Relaxed crystal structures

Ga2SnVO4 (C2/m), relaxed in r2SCAN+U+rVV10:
{"group": "C2/m", "cell": {"a": 5.446, "b": 3.101, "c": 13.77, "beta": 92.09}, "sites": [["Ga", "4i", 0.1866, 0, 0.7121], ["Sn", "2a", 0, 0, 0], ["V", "2d", 0, 0.5, 0.5], ["O", "4i", 0.1413, 0, 0.2484], ["O", "4i", 0.174, 0, 0.5797]]}

Ga2SnVO4 (P1), relaxed in r2SCAN+U+rVV10:
{"group": "P1", "cell": {"a": 3.054, "b": 5.836, "c": 53.877, "alpha": 91.35, "beta": 91.6, "gamma": 90.98}, "sites": [["Ga", "1a", 0, 0, 0], ["Ga", "1a", 0.0037, 0.2514, 0.3769], ["Ga", "1a", 0.0164, 0.5106, 0.0424], ["Ga", "1a", 0.1533, 0.2766, 0.1153], ["Ga", "1a", 0.2524, 0.1004, 0.4428], ["Ga", "1a", 0.2683, 0.6089, 0.4842], ["Ga", "1a", 0.358, 0.6577, 0.6657], ["Ga", "1a", 0.3671, 0.1659, 0.706], ["Ga", "1a", 0.4587, 0.2203, 0.8892], ["Ga", "1a", 0.4686, 0.7281, 0.9297], ["Ga", "1a", 0.5243, 0.0176, 0.0541], ["Ga", "1a", 0.7424, 0.5959, 0.4299], ["Ga", "1a", 0.7799, 0.0954, 0.498], ["Ga", "1a", 0.8068, 0.8786, 0.5537], ["Ga", "1a", 0.8176, 0.3849, 0.5944], ["Ga", "1a", 0.9083, 0.4392, 0.7775], ["Ga", "1a", 0.9178, 0.9473, 0.8178], ["Ga", "1a", 0.9523, 0.7635, 0.3776], ["Sn", "1a", 0.1435, 0.7745, 0.1114], ["Sn", "1a", 0.2024, 0.8085, 0.2201], ["Sn", "1a", 0.3028, 0.8399, 0.3297], ["Sn", "1a", 0.4585, 0.3096, 0.2191], ["Sn", "1a", 0.5029, 0.342, 0.3299], ["Sn", "1a", 0.6664, 0.296, 0.1636], ["Sn", "1a", 0.7261, 0.3203, 0.2746], ["Sn", "1a", 0.904, 0.7988, 0.1653], ["Sn", "1a", 0.9976, 0.822, 0.2746], ["V", "1a", 0.3058, 0.3837, 0.5389], ["V", "1a", 0.3201, 0.8784, 0.6095], ["V", "1a", 0.4049, 0.9456, 0.7621], ["V", "1a", 0.4215, 0.441, 0.8332], ["V", "1a", 0.5007, 0.5075, 0.986], ["V", "1a", 0.855, 0.1638, 0.6503], ["V", "1a", 0.8702, 0.6594, 0.7214], ["V", "1a", 0.9556, 0.7266, 0.874], ["V", "1a", 0.9725, 0.2226, 0.9447], ["O", "1a", 0.0245, 0.7995, 0.0581], ["O", "1a", 0.028, 0.2326, 0.0587], ["O", "1a", 0.2404, 0.3763, 0.4259], ["O", "1a", 0.2439, 0.8135, 0.4268], ["O", "1a", 0.2763, 0.8907, 0.4999], ["O", "1a", 0.2827, 0.3356, 0.5013], ["O", "1a", 0.3077, 0.3712, 0.5752], ["O", "1a", 0.3169, 0.8897, 0.573], ["O", "1a", 0.3422, 0.3812, 0.6494], ["O", "1a", 0.3519, 0.922, 0.6472], ["O", "1a", 0.3734, 0.9015, 0.7245], ["O", "1a", 0.3829, 0.4421, 0.7223], ["O", "1a", 0.4079, 0.9338, 0.7986], ["O", "1a", 0.4182, 0.4527, 0.7968], ["O", "1a", 0.4433, 0.9438, 0.873], ["O", "1a", 0.4525, 0.485, 0.8709], ["O", "1a", 0.4757, 0.4636, 0.9482], ["O", "1a", 0.4833, 0.0048, 0.946], ["O", "1a", 0.5063, 0.5042, 0.0229], ["O", "1a", 0.5096, 0.0131, 0.0189], ["O", "1a", 0.7589, 0.5987, 0.4653], ["O", "1a", 0.7621, 0.1073, 0.4621], ["O", "1a", 0.7947, 0.6018, 0.5373], ["O", "1a", 0.8005, 0.143, 0.5353], ["O", "1a", 0.8232, 0.1201, 0.6127], ["O", "1a", 0.8329, 0.6613, 0.6106], ["O", "1a", 0.8572, 0.1523, 0.6868], ["O", "1a", 0.8679, 0.671, 0.6849], ["O", "1a", 0.8928, 0.163, 0.7612], ["O", "1a", 0.9017, 0.7036, 0.7591], ["O", "1a", 0.9247, 0.683, 0.8363], ["O", "1a", 0.9333, 0.2234, 0.8342], ["O", "1a", 0.9587, 0.7151, 0.9105], ["O", "1a", 0.9686, 0.2339, 0.9084], ["O", "1a", 0.9864, 0.7229, 0.9841], ["O", "1a", 0.9982, 0.2678, 0.9824]]}

Ga2SnVO4 (P3), relaxed in r2SCAN+U+rVV10:
{"group": "P3", "cell": {"a": 5.014, "c": 42.593}, "sites": [["O", "3d", 0.3576, 0.327, 0.6968], ["O", "3d", 0.3049, 0.0002, 0.7491], ["O", "3d", 0.0294, 0.6661, 0.8013], ["O", "3d", 0.9725, 0.3362, 0.8536], ["O", "3d", 0.6941, -0.0001, 0.9079], ["O", "3d", 0.6399, 0.6665, 0.9624], ["O", "3d", 0.3605, 0.3346, 0.0171], ["O", "3d", 0.3048, 0.0035, 0.0717], ["O", "3d", 0.0281, 0.6685, 0.1248], ["O", "3d", 0.9708, 0.3346, 0.1769], ["O", "3d", 0.6959, 0.0007, 0.2291], ["O", "3d", 0.641, 0.673, 0.2814], ["Ga", "1c", "2/3", "1/3", 0.6606], ["Ga", "1b", "1/3", "2/3", 0.6804], ["Ga", "1a", 0, 0, 0.717], ["Ga", "1c", "2/3", "1/3", 0.7296], ["Ga", "1b", "1/3", "2/3", 0.7686], ["Ga", "1a", 0, 0, 0.7829], ["Ga", "1c", "2/3", "1/3", 0.8205], ["Ga", "1b", "1/3", "2/3", 0.835], ["V", "1a", 0, 0, 0.8755], ["V", "1c", "2/3", "1/3", 0.8865], ["V", "1b", "1/3", "2/3", 0.9298], ["V", "1a", 0, 0, 0.9407], ["V", "1c", "2/3", "1/3", 0.9842], ["V", "1b", "1/3", "2/3", -0.0051], ["V", "1a", 0, 0, 0.0384], ["V", "1c", "2/3", "1/3", 0.0493], ["V", "1b", "1/3", "2/3", 0.091], ["Ga", "1a", 0, 0, 0.1044], ["Ga", "1c", "2/3", "1/3", 0.1428], ["Ga", "1b", "1/3", "2/3", 0.1575], ["Ga", "1a", 0, 0, 0.195], ["Ga", "1c", "2/3", "1/3", 0.2093], ["Ga", "1b", "1/3", "2/3", 0.2479], ["Ga", "1a", 0, 0, 0.2611], ["Ga", "1c", "2/3", "1/3", 0.2982], ["Ga", "1b", "1/3", "2/3", 0.3161], ["Ga", "1a", 0, 0, 0.3704], ["Sn", "1c", "2/3", "1/3", 0.3605], ["Sn", "1b", "1/3", "2/3", 0.3874], ["Sn", "1a", 0, 0, 0.4352], ["Sn", "1c", "2/3", "1/3", 0.4499], ["Sn", "1b", "1/3", "2/3", 0.4829], ["Sn", "1a", 0, 0, 0.5345], ["Sn", "1c", "2/3", "1/3", 0.519], ["Sn", "1b", "1/3", "2/3", 0.618], ["Sn", "1a", 0, 0, 0.6017]]}

GaV2O4 (P2/c), relaxed in r2SCAN+U+rVV10:
{"group": "P2/c", "cell": {"a": 3.043, "b": 8.34, "c": 5.86, "beta": 90.89}, "sites": [["Ga", "2e", 0, 0.3747, 0.25], ["V", "2a", 0, 0, 0], ["V", "2f", 0.5, 0.7383, 0.25], ["O", "2f", 0.5, 0.4982, 0.25], ["O", "2f", 0.5, 0.979, 0.25], ["O", "4g", 0.0033, 0.2527, 0.5127]]}

Ga2SnVO4 (P1), relaxed in r2SCAN+U+rVV10:
{"group": "P1", "cell": {"a": 56.751, "b": 3.047, "c": 5.858, "alpha": 89.39, "beta": 91.3, "gamma": 89.89}, "sites": [["Ga", "1a", 0.9303, 0.035, 0.463], ["O", "1a", 0.932, 0.5378, 0.2539], ["O", "1a", 0.9332, 0.5362, 0.7044], ["Ga", "1a", 0.9155, 0.5321, 0.9752], ["Ga", "1a", 0.9683, 0.5361, 0.7511], ["O", "1a", 0.9671, 0.0334, 0.9561], ["O", "1a", 0.9652, 0.0348, 0.5086], ["Ga", "1a", 0.982, 0.032, 0.2378], ["O", "1a", 1.0001, 0.5311, 0.2486], ["O", "1a", 0.0021, 0.5347, 0.7331], ["Ga", "1a", 0.0202, 1.0338, 0.7448], ["Ga", "1a", 0.0339, 0.5299, 0.2314], ["O", "1a", 0.0354, 1.0326, 0.0251], ["O", "1a", 0.0369, 1.0306, 0.4733], ["Ga", "1a", 0.0716, 1.0297, 0.5199], ["O", "1a", 0.0704, 0.5267, 0.7268], ["O", "1a", 0.069, 0.5296, 0.2779], ["Ga", "1a", 0.0858, 0.5255, 0.0068], ["O", "1a", 0.1041, 1.0246, 0.0156], ["O", "1a", 0.1055, 1.0292, 0.5051], ["Ga", "1a", 0.1233, 0.5287, 0.508], ["V", "1a", 0.1394, 1.0321, 0.0124], ["O", "1a", 0.1408, 0.5239, 0.7775], ["O", "1a", 0.1417, 0.531, 0.2533], ["V", "1a", 0.1775, 0.4967, 0.7866], ["V", "1a", 0.1784, 0.4967, 0.2859], ["O", "1a", 0.1752, 1.001, 0.0362], ["O", "1a", 0.1802, 1.0015, 0.5365], ["V", "1a", 0.2159, 1.032, 0.5277], ["O", "1a", 0.2143, 0.5309, 0.7692], ["O", "1a", 0.2149, 0.5236, 0.2912], ["Ga", "1a", 0.2329, 0.5261, 0.0313], ["O", "1a", 0.251, 1.025, 0.0408], ["O", "1a", 0.2513, 1.0221, 0.5424], ["Ga", "1a", 0.2692, 0.5217, 0.5408], ["V", "1a", 0.2866, 1.0258, 0.0468], ["O", "1a", 0.2874, 0.52, 0.8073], ["O", "1a", 0.2879, 0.525, 0.2882], ["V", "1a", 0.3232, 0.4718, 0.8183], ["V", "1a", 0.3244, 0.4783, 0.3329], ["O", "1a", 0.3239, 0.9836, 0.0701], ["O", "1a", 0.3277, 0.9707, 0.5813], ["V", "1a", 0.363, 0.9703, 0.0815], ["V", "1a", 0.3643, 0.9773, 0.5955], ["O", "1a", 0.3636, 0.4653, 0.344], ["O", "1a", 0.3597, 0.478, 0.8328], ["V", "1a", 0.4011, 0.4235, 0.3667], ["O", "1a", 0.4001, 0.9291, 0.6059], ["O", "1a", 0.3993, 0.9238, 0.1261], ["Ga", "1a", 0.4179, 0.9252, 0.8735], ["O", "1a", 0.4357, 0.4246, 0.877], ["O", "1a", 0.4366, 0.4274, 0.3678], ["Ga", "1a", 0.4549, 0.9266, 0.3762], ["Ga", "1a", 0.4695, 0.4231, 0.8626], ["O", "1a", 0.4705, 0.926, 0.6555], ["O", "1a", 0.472, 0.9232, 0.1057], ["Ga", "1a", 0.507, 0.923, 0.1527], ["O", "1a", 0.5057, 0.4203, 0.3584], ["O", "1a", 0.5041, 0.4222, 0.9102], ["Ga", "1a", 0.5208, 0.419, 0.6388], ["O", "1a", 0.5389, 0.9181, 0.6505], ["O", "1a", 0.5408, 0.9217, 0.1348], ["Ga", "1a", 0.559, 0.4209, 0.1457], ["Ga", "1a", 0.5727, 0.9167, 0.6323], ["O", "1a", 0.5739, 0.4195, 0.4273], ["O", "1a", 0.5758, 0.418, 0.875], ["Ga", "1a", 0.6106, 0.4179, 0.9206], ["O", "1a", 0.609, 0.9151, 0.1297], ["O", "1a", 0.6078, 0.9166, 0.6793], ["Ga", "1a", 0.6255, 0.9206, 0.4085], ["Sn", "1a", 0.6668, 0.4068, 0.4188], ["Sn", "1a", 0.6618, 0.4204, 0.917], ["Sn", "1a", 0.723, 0.2456, 0.431], ["Sn", "1a", 0.7139, 0.3487, 0.9292], ["Sn", "1a", 0.7727, -0.1911, 0.4419], ["Sn", "1a", 0.7683, 0.6443, 0.9413], ["Sn", "1a", 0.8271, 0.1051, 0.4543], ["Sn", "1a", 0.818, 1.2083, 0.9524], ["Sn", "1a", 0.8792, 0.0327, 0.4666], ["Sn", "1a", 0.8742, 0.0461, 0.9648]]}

Ga2SnVO4 (P-1), relaxed in r2SCAN+U+rVV10:
{"group": "P-1", "cell": {"a": 59.053, "b": 3.04, "c": 5.814, "alpha": 89.17, "beta": 88.47, "gamma": 91.31}, "sites": [["V", "2i", 0.0182, 0.7509, 0.6367], ["O", "2i", 0.0178, 0.2636, 0.8548], ["O", "2i", 0.016, 0.2512, 0.393], ["Ga", "2i", 0.0334, 0.2631, 0.1209], ["O", "2i", 0.051, 0.7709, 0.1236], ["O", "2i", 0.0517, 0.7817, 0.6105], ["Ga", "2i", 0.0691, 0.2896, 0.6046], ["V", "2i", 0.085, 0.7985, 0.1016], ["O", "2i", 0.0863, 0.2929, 0.8644], ["O", "2i", 0.0871, 0.2969, 0.3428], ["V", "2i", 0.1215, 0.2795, 0.8573], ["V", "2i", 0.1225, 0.2795, 0.3575], ["O", "2i", 0.1195, 0.7829, 0.1083], ["O", "2i", 0.1245, 0.7852, 0.607], ["V", "2i", 0.159, 0.8336, 0.5799], ["O", "2i", 0.1569, 0.3298, 0.8225], ["O", "2i", 0.1575, 0.3265, 0.3441], ["Ga", "2i", 0.1748, 0.3351, 0.0758], ["O", "2i", 0.192, 0.8425, 0.0784], ["O", "2i", 0.1931, 0.8419, 0.5747], ["Ga", "2i", 0.2108, 0.3501, 0.5711], ["Ga", "2i", 0.2246, 0.8552, 0.0523], ["O", "2i", 0.2261, 0.3594, 0.8425], ["O", "2i", 0.2271, 0.3556, 0.2913], ["Ga", "2i", 0.2613, 0.3725, 0.32], ["O", "2i", 0.2594, 0.8681, 0.5263], ["O", "2i", 0.2582, 0.8708, 0.0825], ["Ga", "2i", 0.2737, 0.875, 0.8003], ["O", "2i", 0.291, 0.3828, 0.801], ["O", "2i", 0.2942, 0.3866, 0.2928], ["Ga", "2i", 0.312, 0.8946, 0.2898], ["Ga", "2i", 0.3231, 0.3988, 0.7908], ["O", "2i", 0.3269, 0.9015, 0.5699], ["O", "2i", 0.3273, 0.8997, 0.0045], ["Sn", "2i", 0.3753, 0.8517, 0.5242], ["Ga", "2i", 0.3797, 0.8382, 0.0241], ["Sn", "2i", 0.4249, 0.1037, 0.5245], ["Sn", "2i", 0.4238, 0.3573, 0.0234], ["Sn", "2i", 0.4753, 0.8857, 0.5061], ["Sn", "2i", 0.4745, 0.6182, 0.0072]]}

Ga2SnVO4 (P-1), relaxed in r2SCAN+U+rVV10:
{"group": "P-1", "cell": {"a": 57.439, "b": 3.051, "c": 5.827, "alpha": 89.94, "beta": 88.51, "gamma": 89.03}, "sites": [["Ga", "2i", 0.0187, 0.7443, 0.6347], ["O", "2i", 0.0174, 0.2446, 0.8424], ["O", "2i", 0.0158, 0.2448, 0.3945], ["Ga", "2i", 0.0325, 0.2397, 0.116], ["O", "2i", 0.0504, 0.734, 0.1179], ["O", "2i", 0.0522, 0.7333, 0.6007], ["Ga", "2i", 0.0701, 0.2276, 0.6063], ["V", "2i", 0.0847, 0.715, 0.0919], ["O", "2i", 0.0857, 0.2253, 0.8738], ["O", "2i", 0.0875, 0.2127, 0.3331], ["V", "2i", 0.1228, 0.2005, 0.3605], ["O", "2i", 0.1219, 0.7178, 0.5782], ["O", "2i", 0.12, 0.6979, 0.1196], ["Ga", "2i", 0.1374, 0.7065, 0.8464], ["O", "2i", 0.1553, 0.2008, 0.8518], ["O", "2i", 0.1571, 0.2025, 0.3353], ["Ga", "2i", 0.1751, 0.6966, 0.3372], ["Ga", "2i", 0.1887, 0.1913, 0.8192], ["O", "2i", 0.1901, 0.6914, 0.6108], ["O", "2i", 0.1916, 0.6899, 0.0578], ["Ga", "2i", 0.2263, 0.6792, 0.0872], ["O", "2i", 0.2246, 0.1795, 0.2943], ["O", "2i", 0.2233, 0.1801, 0.8481], ["Ga", "2i", 0.2396, 0.1746, 0.5676], ["O", "2i", 0.2575, 0.6689, 0.5669], ["O", "2i", 0.2599, 0.6684, 0.0591], ["Ga", "2i", 0.278, 0.1626, 0.0567], ["V", "2i", 0.2919, 0.6582, 0.5538], ["O", "2i", 0.2945, 0.1581, 0.3221], ["O", "2i", 0.2947, 0.1566, 0.7838], ["V", "2i", 0.3316, 0.1469, 0.2832], ["V", "2i", 0.3316, 0.1454, 0.8038], ["O", "2i", 0.326, 0.6478, 0.5449], ["O", "2i", 0.3273, 0.6473, 0.0446], ["Sn", "2i", 0.3755, 1.1434, 0.5323], ["Ga", "2i", 0.3757, 1.1699, 1.0323], ["Sn", "2i", 0.4242, -0.1881, 0.5197], ["Sn", "2i", 0.4194, 0.6266, 1.021], ["Sn", "2i", 0.4749, 1.124, 0.5067], ["Sn", "2i", 0.4742, 0.3552, 1.0068]]}

Ga2SnVO4 (P2/c), relaxed in r2SCAN+U+rVV10:
{"group": "P2/c", "cell": {"a": 25.289, "b": 3.09, "c": 12.316, "beta": 98.04}, "sites": [["Ga", "4g", 0.0432, 0.2398, 0.2199], ["Ga", "4g", 0.1265, 0.2571, 0.5944], ["Ga", "4g", 0.2597, 0.2702, 0.5203], ["Ga", "4g", 0.3436, 0.2103, 0.894], ["Sn", "4g", 0.4345, 0.0952, 0.8166], ["Sn", "4g", 0.454, 0.0837, 0.5786], ["V", "4g", 0.151, 0.2395, 0.8648], ["V", "4g", 0.2353, 0.241, 0.2499], ["O", "4g", 0.0595, 0.2598, 0.6392], ["O", "4g", 0.1048, 0.2373, 0.3219], ["O", "4g", 0.1336, 0.2436, 0.0179], ["O", "4g", 0.1796, 0.2658, 0.7156], ["O", "4g", 0.2067, 0.2689, 0.3989], ["O", "4g", 0.2524, 0.2314, 0.0967], ["O", "4g", 0.2816, 0.233, 0.7928], ["O", "4g", 0.3267, 0.2887, 0.4757]]}
